Relaxed crystal structures

La2Ga4O9 (Pbam), relaxed in r2SCAN+rVV10:
{"group": "Pbam", "cell": {"a": 7.715, "b": 8.652, "c": 5.858}, "sites": [["La", "4g", 0.1496, 0.32, 0], ["Ga", "4e", 0, 0, 0.2554], ["Ga", "4h", 0.1407, 0.6666, 0.5], ["O", "2d", 0, 0.5, 0.5], ["O", "4g", 0.1623, 0.0505, 0], ["O", "4h", 0.1444, 0.0753, 0.5], ["O", "8i", 0.1029, 0.7804, 0.2392]]}

La3Ga5SnO14 (P321), relaxed in r2SCAN+rVV10:
{"group": "P321", "cell": {"a": 8.247, "c": 5.158}, "sites": [["La", "3e", 0.4288, 0, 0], ["Ga", "2d", "1/3", "2/3", 0.4699], ["Ga", "3f", 0.7566, 0, 0.5], ["Sn", "1a", 0, 0, 0], ["O", "2d", "1/3", "2/3", 0.8196], ["O", "6g", 0.0821, 0.2268, 0.7582], ["O", "6g", 0.1476, 0.6899, 0.304]]}

La6Ga11TaO28 (C2), relaxed in r2SCAN+rVV10:
{"group": "C2", "cell": {"a": 17.546, "b": 8.206, "c": 10.227, "beta": 125.73}, "sites": [["La", "2a", 0, 0, 0], ["La", "2b", 0, 0.9848, 0.5], ["La", "4c", 0.2109, 0.6311, 0.2117], ["La", "4c", 0.2142, 0.6311, 0.7136], ["Ga", "2a", 0, 0.4198, 0], ["Ga", "4c", 0.0044, 0.6559, 0.7641], ["Ga", "4c", 0.1181, 0.2968, 0.874], ["Ga", "4c", 0.1215, 0.3025, 0.3646], ["Ga", "4c", 0.164, 0.9204, 0.4293], ["Ga", "4c", 0.1689, 0.9171, 0.9348], ["Ta", "2b", 0, 0.4169, 0.5], ["O", "4c", 0.0355, 0.2385, 0.1574], ["O", "4c", 0.0416, 0.2369, 0.6572], ["O", "4c", 0.0688, 0.5713, 0.684], ["O", "4c", 0.0698, 0.8, 0.4124], ["O", "4c", 0.0738, 0.5617, 0.1957], ["O", "4c", 0.0772, 0.8016, 0.93], ["O", "4c", 0.1105, 0.4456, 0.4946], ["O", "4c", 0.1068, 0.4594, 0.9825], ["O", "4c", 0.1534, 0.1202, 0.4994], ["O", "4c", 0.1551, 0.1153, 0.0048], ["O", "4c", 0.1658, 0.9156, 0.7555], ["O", "4c", 0.1683, 0.9214, 0.2577], ["O", "4c", 0.2249, 0.3383, 0.8782], ["O", "4c", 0.2309, 0.3393, 0.3809]]}

La3Ga5ZrO14 (P321), relaxed in r2SCAN+rVV10:
{"group": "P321", "cell": {"a": 8.268, "c": 5.158}, "sites": [["La", "3e", 0.4277, 0, 0], ["Ga", "2d", "1/3", "2/3", 0.4693], ["Ga", "3f", 0.7541, 0, 0.5], ["Zr", "1a", 0, 0, 0], ["O", "2d", "1/3", "2/3", 0.8188], ["O", "6g", 0.0817, 0.2296, 0.7547], ["O", "6g", 0.1472, 0.6889, 0.3025]]}

La2CoGaO6 (R-3), relaxed in r2SCAN+rVV10:
{"group": "R-3", "cell": {"a": 5.447, "c": 13.12}, "sites": [["La", "6c", 0, 0, 0.2495], ["Co", "3a", 0, 0, 0], ["Ga", "3b", 0, 0, 0.5], ["O", "18f", 0.0042, 0.4506, 0.7492]]}

La3GaO6 (Cmc21), relaxed in r2SCAN+rVV10:
{"group": "Cmc2_1", "cell": {"a": 9.365, "b": 11.783, "c": 5.671}, "sites": [["La", "4a", 0, 0.1057, 0], ["La", "8b", 0.1934, 0.3931, 0.0373], ["Ga", "4a", 0, 0.3088, 0.5744], ["O", "4a", 0, 0.2853, 0.2532], ["O", "4a", 0, 0.4556, 0.6979], ["O", "8b", 0.1521, 0.2406, 0.7362], ["O", "8b", 0.1589, 0.0114, 0.2716]]}
